Relaxed point defects in CdZn3Sn4N8 (C2)

Each is one defect in a periodic cell, named by the atoms that it adds and removes. Nearby atoms may have rearranged, and its site needn't be the most stable one. Unless it was free, the lattice is the bulk crystal's, which may come from another functional.

Sn in place of one N atom (Cd4N31Sn17Zn12, charge +5), loosely relaxed in r2SCAN+rVV10:
64
Lattice="0 9.6084 0 -10.713 0 0.0006 -4.2975 4.8042 8.5902" pbc="T T T"
Cd -5.418 7.217 0.006
N -7.052 3.776 0.619
N -1.716 6.14 0.586
N -7.113 8.552 0.603
N -1.66 1.224 0.731
Sn -3.377 9.601 0.989
Sn -8.521 2.427 1.104
Sn -3.266 4.876 1.108
Sn -8.562 7.182 1.077
N -4.843 1.174 1.702
N -10.133 3.539 1.736
N -4.855 5.995 1.744
Zn -1.193 2.902 1.929
N -10.181 8.46 1.882
Zn -6.343 9.602 2.132
Zn -6.458 4.841 2.21
Zn -11.806 7.056 2.195
N -2.734 3.68 2.74
N -8.035 6.055 2.729
N -2.601 8.507 2.678
Sn -11.638 9.949 2.652
N -7.851 10.916 2.732
Sn -4.312 2.421 3.246
Sn -9.616 4.831 3.259
Sn -4.298 7.213 3.287
Sn -8.928 9.37 3.364
N -5.906 3.635 3.736
N -5.948 8.4 3.739
N -11.27 5.976 3.754
Zn -7.437 2.49 4.339
Zn -12.863 4.835 4.314
Zn -7.39 7.061 4.363
Zn -2.584 9.407 4.646
N -9.056 3.594 4.822
N -3.697 6.022 4.86
N -3.84 10.817 4.871
N -8.962 8.279 5.025
Sn -5.318 4.798 5.333
Sn -10.718 7.184 5.337
Sn -5.485 9.618 5.367
Sn -10.657 12.134 5.472
N -12.356 3.604 5.859
N -6.933 5.942 5.944
N -12.312 8.385 5.911
N -7.055 10.833 5.885
Zn -8.555 4.835 6.389
Zn -3.218 7.199 6.429
Zn -3.206 12.022 6.384
Zn -8.54 9.616 6.507
N -10.202 10.703 6.826
N -4.826 13.101 6.843
N -10.17 5.915 6.853
N -4.832 8.323 6.855
Sn -11.795 4.836 7.477
Sn -6.43 7.205 7.499
Sn -11.822 9.618 7.507
Sn -6.456 12.022 7.472
N -8.011 13.292 7.938
N -13.277 6.159 8.005
N -13.332 10.948 7.978
N -7.917 8.501 8.057
Cd -14.901 4.782 8.437
Cd -9.688 7.264 8.555
Cd -4.307 9.646 8.55

Sn in place of one N atom (Cd4N31Sn17Zn12, charge -1), loosely relaxed in r2SCAN+rVV10:
64
Lattice="0 9.6084 0 -10.713 0 0.0006 -4.2975 4.8042 8.5902" pbc="T T T"
Cd -5.32 2.39 0.03
Cd -5.314 7.294 0.016
Cd -10.709 9.565 0.082
N -1.692 1.372 0.475
N -7.03 3.694 0.578
N -1.714 6.135 0.571
N -7.043 8.553 0.594
Sn -8.463 7.117 1.047
Sn -8.55 2.425 1.145
Sn -3.281 4.88 1.053
Sn -3.102 9.622 1.179
N -4.731 1.116 1.75
N -10.11 3.67 1.655
N -4.922 5.916 1.706
N -10.076 8.161 1.695
Zn -1.149 2.8 1.796
Zn -6.45 4.726 2.196
Zn -11.781 7.179 2.202
Zn -6.347 9.613 2.155
N -2.713 3.724 2.674
N -7.971 5.959 2.695
N -2.746 8.244 2.715
N -7.859 10.822 2.692
Sn -9.39 9.471 3.193
Sn -4.214 2.391 3.275
Sn -9.609 4.828 3.28
Sn -4.369 7.121 3.262
Sn -11.604 10.727 3.525
N -5.877 3.549 3.747
N -5.956 8.377 3.722
N -11.266 5.98 3.759
Zn -7.504 2.429 4.287
Zn -12.853 4.828 4.314
Zn -7.474 7.127 4.26
Zn -2.533 9.265 4.504
N -8.998 3.673 4.894
N -3.749 5.97 4.875
N -8.986 8.306 4.887
N -3.86 10.767 4.917
Sn -5.357 4.753 5.349
Sn -10.703 7.211 5.328
Sn -5.512 9.62 5.319
Sn -10.677 12.151 5.447
N -6.961 5.965 5.815
N -7.071 10.847 5.884
N -12.363 3.711 5.952
N -12.362 8.266 5.988
Zn -8.525 4.857 6.448
Zn -8.603 9.624 6.387
Zn -13.877 12.026 6.384
Zn -3.274 7.149 6.465
N -4.873 8.343 6.811
N -10.175 5.938 6.875
N -10.146 10.765 6.929
N -4.807 13.11 6.884
Sn -6.499 7.214 7.381
Sn -11.83 4.891 7.533
Sn -11.747 9.585 7.459
Sn -6.459 12.037 7.471
N -13.241 10.901 7.924
N -7.966 8.544 7.97
N -7.901 13.39 8.042
N -13.367 6.137 8.08
Cd -4.29 9.693 8.477

Sn in place of one N atom (Cd4N31Sn17Zn12, charge +2, atomic moments summing to 0.7 μB), loosely relaxed in r2SCAN+rVV10:
64
Lattice="0 9.6084 0 -10.713 0 0.0006 -4.2975 4.8042 8.5902" pbc="T T T"
Cd -10.704 4.794 0.068
Cd -5.397 7.204 0.131
Cd -10.711 9.611 0.077
N -1.708 1.308 0.624
N -7.045 3.745 0.58
N -1.669 6.128 0.647
N -7.093 8.517 0.671
Sn -8.489 2.393 1.141
Sn -3.191 4.823 1.147
Sn -3.218 9.611 1.143
Sn -8.71 7.269 1.164
N -4.898 1.079 1.672
N -10.107 3.536 1.746
N -4.801 5.896 1.815
N -10.263 8.447 1.91
Zn -11.676 2.387 2.073
Zn -6.508 4.88 2.165
Zn -11.809 7.235 2.248
Zn -6.492 9.58 2.245
N -2.693 8.398 2.74
N -2.724 3.56 2.776
N -8.039 6.06 2.759
N -8.01 10.83 2.791
Sn -4.526 2.419 3.142
Sn -9.576 4.787 3.3
Sn -4.302 7.218 3.304
Sn -9.613 9.657 3.384
N -6.02 3.655 3.747
N -11.242 5.929 3.752
N -5.916 8.41 3.793
N -11.248 10.91 3.898
Zn -2.194 5.036 4.229
Zn -12.829 2.474 4.326
Zn -7.483 7.219 4.335
Zn -12.816 9.439 4.324
Zn -7.478 12.004 4.351
N -3.72 10.875 4.811
N -8.989 3.627 4.92
N -3.753 5.996 4.903
N -9.045 8.389 4.923
Sn -10.654 7.147 5.333
Sn -5.38 4.798 5.355
Sn -5.356 9.612 5.37
Sn -10.442 11.98 5.572
N -12.275 8.271 5.83
N -6.954 6.025 5.918
N -6.961 10.804 5.914
N -12.317 12.998 6.071
Zn -13.872 7.194 6.439
Zn -8.488 4.841 6.474
Zn -8.481 9.546 6.475
N -10.17 5.859 6.865
N -4.763 8.346 6.892
Sn -13.886 11.724 6.939
N -4.837 13.111 6.897
N -10.085 10.62 7.011
Sn -11.88 9.582 7.42
Sn -6.389 7.209 7.508
Sn -6.488 12.005 7.538
Sn -11.782 4.822 7.578
N -13.31 6.112 8.044
N -7.881 8.502 8.072
N -7.977 13.313 8.053
Cd -9.649 7.248 8.534

Sn in place of one N atom (Cd4N31Sn17Zn12, charge +4, atomic moments summing to 0.7 μB), loosely relaxed in r2SCAN+rVV10:
64
Lattice="0 9.6084 0 -10.713 0 0.0006 -4.2975 4.8042 8.5902" pbc="T T T"
Cd -10.64 4.876 0.025
Cd -5.341 7.235 0.14
Cd -10.699 9.623 0.084
N -1.693 1.31 0.622
N -1.662 6.126 0.62
N -7.107 8.49 0.606
N -6.979 3.671 0.683
Sn -3.187 4.826 1.126
Sn -8.509 2.383 1.163
Sn -8.544 7.177 1.245
Sn -3.191 9.616 1.166
N -4.887 1.054 1.712
N -10.099 3.591 1.731
N -4.795 5.897 1.818
N -10.184 8.303 1.794
Zn -11.646 2.424 2.014
Zn -6.464 4.85 2.237
Zn -11.811 7.206 2.225
Zn -6.498 9.568 2.225
N -2.74 3.576 2.765
N -8.013 5.999 2.835
N -2.659 8.394 2.76
N -8.022 10.792 2.776
Sn -4.531 2.437 3.142
Sn -9.625 4.794 3.342
Sn -4.288 7.221 3.304
Sn -9.613 9.591 3.309
N -6.024 3.63 3.8
N -11.275 5.981 3.787
N -5.932 8.393 3.773
N -11.228 10.846 3.854
Zn -12.778 2.441 4.213
Zn -2.21 5.026 4.238
Zn -12.814 9.435 4.342
Zn -7.513 11.989 4.34
Zn -7.496 7.227 4.385
N -3.72 10.863 4.803
N -9.015 3.612 4.93
N -3.745 6.026 4.926
N -9.086 8.393 4.904
Sn -5.395 4.847 5.35
Sn -10.713 7.204 5.372
Sn -5.397 9.595 5.352
Sn -10.458 11.944 5.539
N -6.971 6.037 5.939
N -6.981 10.807 5.907
N -12.341 3.389 5.988
N -12.32 8.411 5.967
Zn -8.516 4.848 6.468
Zn -13.898 7.224 6.47
Zn -8.479 9.536 6.457
Sn -14.041 11.831 6.714
N -10.206 5.872 6.853
N -4.771 8.387 6.904
N -4.892 13.171 6.906
N -10.084 10.642 7.03
Sn -11.817 4.819 7.524
Sn -6.386 7.228 7.521
Sn -6.524 12.012 7.532
Sn -11.734 9.561 7.608
N -13.31 6.123 8.048
N -7.906 8.499 8.061
N -7.97 13.353 8.059
Cd -9.604 7.17 8.545

Sn in place of one Cd atom (Cd3N32Sn17Zn12, charge +2), loosely relaxed in r2SCAN+rVV10:
64
Lattice="0 9.6084 0 -10.713 0 0.0006 -4.2975 4.8042 8.5902" pbc="T T T"
N -1.59 1.224 0.54
N -7.075 3.706 0.58
N -1.697 6.133 0.587
N -7.054 8.542 0.588
Sn -8.56 2.414 1.139
Sn -3.197 4.806 1.111
Sn -8.524 7.194 1.095
Sn -3.22 9.585 1.127
N -10.199 8.416 1.614
N -4.798 1.13 1.733
N -10.191 3.509 1.734
N -4.826 5.906 1.738
Zn -11.801 2.4 2.21
Zn -6.456 4.797 2.189
Zn -1.112 7.204 2.186
Zn -6.435 9.615 2.191
N -2.649 3.579 2.696
N -8.034 6.009 2.711
N -2.656 8.404 2.73
N -8.009 10.8 2.719
Sn -4.265 2.403 3.267
Sn -9.641 4.798 3.259
Sn -4.277 7.199 3.255
Sn -9.626 9.629 3.277
N -11.275 6.003 3.711
N -5.92 8.386 3.733
N -11.293 10.771 3.74
N -5.921 3.572 3.758
Zn -7.51 2.405 4.301
Zn -12.847 4.801 4.269
Zn -7.499 7.21 4.277
Zn -2.161 9.603 4.315
N -9.087 3.581 4.849
N -3.715 5.967 4.842
N -9.086 8.376 4.823
N -3.732 10.807 4.872
Sn -5.382 4.826 5.304
Sn -10.743 7.209 5.315
Sn -5.367 9.605 5.322
Sn -10.73 12.003 5.326
N -12.352 3.599 5.852
N -6.999 5.997 5.861
N -12.361 8.382 5.889
N -6.975 10.815 5.871
Zn -8.574 4.811 6.39
Zn -3.21 7.205 6.372
Zn -8.555 9.602 6.391
Zn -13.902 12.011 6.397
N -10.209 5.935 6.85
N -4.818 8.316 6.847
N -10.182 10.712 6.846
N -4.809 13.221 6.966
Sn -6.449 7.219 7.439
Sn -11.786 4.781 7.454
Sn -11.812 9.611 7.47
Sn -6.485 12.001 7.484
N -13.421 6.023 8.042
N -7.936 8.51 8
N -13.314 10.937 7.994
N -7.957 13.346 7.995
Sn -4.301 4.809 8.585
Cd -9.654 7.211 8.587
Cd -4.298 9.61 8.587
Cd -9.655 12 8.588

Sn in place of one Zn atom (Cd4N32Sn17Zn11, charge +2), loosely relaxed in r2SCAN+rVV10:
64
Lattice="0 9.6084 0 -10.713 0 0.0006 -4.2975 4.8042 8.5902" pbc="T T T"
Cd -10.72 0.051 0.047
Cd -0.038 4.755 0.031
Cd -5.353 7.21 0.014
N -1.715 1.334 0.594
N -7.057 3.722 0.6
N -1.695 6.129 0.586
N -7.06 8.52 0.582
Sn -8.558 2.403 1.125
Sn -3.202 4.811 1.11
Sn -3.198 9.609 1.111
Sn -8.547 7.225 1.158
N -4.835 1.098 1.727
N -4.821 5.917 1.741
N -10.187 8.319 1.733
N -10.178 3.508 1.753
Zn -1.099 2.403 2.198
Zn -6.45 4.815 2.184
Zn -1.099 7.207 2.188
Zn -6.46 9.607 2.191
N -2.667 3.596 2.72
N -8.018 5.992 2.721
N -2.665 8.404 2.716
N -8.018 10.8 2.721
Sn -4.308 2.423 3.19
Sn -9.638 4.804 3.261
Sn -4.271 7.203 3.252
Sn -9.63 9.603 3.258
N -5.936 3.579 3.738
N -11.288 5.977 3.733
N -5.93 8.373 3.722
N -11.284 10.784 3.742
Zn -7.508 2.4 4.28
Zn -2.155 4.834 4.25
Zn -7.515 7.202 4.294
Zn -12.828 9.572 4.267
N -9.081 8.383 4.847
N -3.744 10.781 4.823
N -9.072 3.592 4.852
N -3.725 5.98 4.852
Sn -5.403 4.843 5.285
Sn -10.73 7.205 5.308
Sn -5.432 9.568 5.321
Sn -10.668 11.988 5.311
N -12.328 3.604 5.871
N -6.998 6.005 5.873
N -12.35 8.401 5.862
N -6.995 10.814 5.858
Zn -8.559 4.812 6.397
Zn -3.204 7.21 6.393
Zn -8.56 9.599 6.392
Sn -3.209 12.009 6.394
N -10.183 5.924 6.835
N -4.83 8.323 6.844
N -10.18 10.73 6.861
N -4.853 13.145 6.857
Sn -11.783 4.854 7.512
Sn -6.46 7.212 7.479
Sn -11.758 9.561 7.471
Sn -6.51 11.992 7.488
N -13.315 6.135 7.998
N -7.952 8.537 7.996
N -13.303 10.902 8.011
N -7.956 13.345 7.993
Cd -9.643 7.211 8.578

Zn in place of one Sn atom (Cd9N72Sn35Zn28, charge -2), relaxed in r2SCAN+rVV10:
144
Lattice="9.654 -2.4021 -8.5905 -5.3565 12.0105 0.0003 6.4154 9.6084 8.5896" pbc="T T T"
Cd 4.296 9.615 -8.566
Sn 6.448 2.402 -7.472
Sn 6.445 7.22 -7.463
N 10.183 1.112 -6.857
N 4.834 8.327 -6.836
Zn 8.564 4.79 -6.393
Zn 3.205 7.22 -6.391
Zn 8.576 -0.022 -6.339
N 6.982 1.196 -5.878
N 6.989 5.988 -5.877
N 6.992 10.794 -5.871
Sn 5.382 -0.003 -5.32
Sn 10.728 2.337 -5.269
Sn 5.371 4.802 -5.323
Sn 5.331 9.658 -5.285
N 9.083 3.571 -4.858
N 3.72 5.979 -4.851
N 9.083 8.376 -4.856
N 3.713 10.8 -4.833
Zn 7.531 2.355 -4.261
Zn 2.146 4.803 -4.292
Zn 7.499 7.199 -4.301
Zn 2.193 9.644 -4.29
Zn 7.453 12.022 -4.279
N 5.925 3.575 -3.748
N 11.284 5.977 -3.743
N 5.933 8.368 -3.748
N 0.561 10.779 -3.737
N 5.922 13.157 -3.716
Sn 4.282 2.398 -3.26
Sn 9.635 4.783 -3.269
Sn 4.276 7.212 -3.263
Sn 9.628 9.599 -3.268
Zn 4.275 12.007 -3.267
N 2.662 3.596 -2.72
N 8.025 5.996 -2.726
N 2.658 8.395 -2.72
N 8.029 10.794 -2.72
N 2.679 13.189 -2.74
N 8.02 15.61 -2.715
Zn 6.456 4.796 -2.194
Zn 1.101 7.214 -2.19
Zn 11.807 7.201 -2.197
Zn 6.413 9.629 -2.197
Zn 1.152 12.037 -2.215
Zn 6.427 14.373 -2.23
N 4.835 10.732 -1.781
N 4.822 1.104 -1.745
N 10.185 3.525 -1.732
N 4.826 5.915 -1.741
N -0.54 8.317 -1.742
N 10.184 8.318 -1.741
N 10.174 13.128 -1.742
Sn 3.245 9.655 -1.152
Sn 3.204 14.366 -1.172
Sn 3.202 4.805 -1.115
Sn 8.56 7.201 -1.12
Sn -2.158 12.017 -1.114
Sn 8.545 12.012 -1.122
Sn 8.553 16.817 -1.116
N 1.698 1.325 -0.589
N 7.075 3.721 -0.595
N 1.7 6.122 -0.593
N 12.415 6.131 -0.587
N 7.07 8.524 -0.596
N 1.7 10.929 -0.595
N 12.41 10.936 -0.597
N 7.068 13.346 -0.586
Cd 5.337 12.001 -0.085
Cd 5.371 2.401 -0.013
Cd 0.005 4.802 0.016
Cd 10.708 4.799 -0.004
Cd 5.347 7.222 -0.006
Cd 0.019 9.611 -0.008
Cd 10.709 9.609 0
Cd 10.705 14.419 -0.003
N 3.661 3.717 0.584
N -1.709 6.125 0.584
N 9.009 6.127 0.593
N 3.638 8.527 0.578
N 14.358 8.541 0.589
N -1.7 10.922 0.58
N 9.006 10.932 0.588
N 3.657 13.339 0.587
N 9.007 15.744 0.594
Sn 2.153 2.402 1.127
Sn 7.511 4.796 1.103
Sn 2.155 7.202 1.118
Sn 12.872 7.212 1.122
Sn 7.501 9.612 1.106
Sn 2.164 12.012 1.099
Sn 7.508 14.416 1.114
N 5.886 5.915 1.733
N 0.526 8.318 1.736
N 11.241 8.323 1.741
N 5.884 10.733 1.727
N 0.532 13.117 1.734
N 11.238 13.13 1.735
N 5.886 15.528 1.745
Zn 4.247 4.805 2.195
Zn 9.613 7.209 2.194
Zn 4.259 9.604 2.172
Zn -1.105 12.009 2.189
Zn 9.613 12.012 2.194
Zn 4.256 14.409 2.181
N 2.674 5.988 2.718
N 8.041 8.405 2.719
N 2.691 10.8 2.716
N 8.042 13.208 2.724
N 2.69 15.607 2.72
N 8.04 18.012 2.727
Sn 6.431 7.197 3.256
Sn 1.078 9.601 3.259
Sn 6.427 12.004 3.252
Sn 1.074 14.403 3.254
Sn 6.433 16.815 3.264
N 4.783 8.378 3.735
N 10.139 10.784 3.74
N 4.782 13.186 3.738
N -0.569 15.578 3.735
N 4.779 17.989 3.742
Zn 3.199 7.187 4.285
Zn 8.561 9.607 4.295
Zn 3.202 12.004 4.287
Zn 3.201 16.809 4.292
N 6.979 10.786 4.848
N 1.628 13.182 4.846
N 1.622 17.988 4.85
N 6.979 15.588 4.854
Sn 5.333 9.601 5.324
Sn 5.332 14.408 5.326
Sn -0.035 16.807 5.32
Sn 5.335 19.218 5.329
N 3.722 10.803 5.864
N 3.718 15.608 5.869
N 3.715 20.412 5.871
Zn 7.508 12.011 6.399
Zn 2.144 14.414 6.391
Zn 2.145 19.219 6.396
N 5.88 8.331 6.858
N 5.876 13.128 6.85
Sn 4.254 12.011 7.475
Sn 4.251 16.82 7.477
N 2.757 18.144 8.002
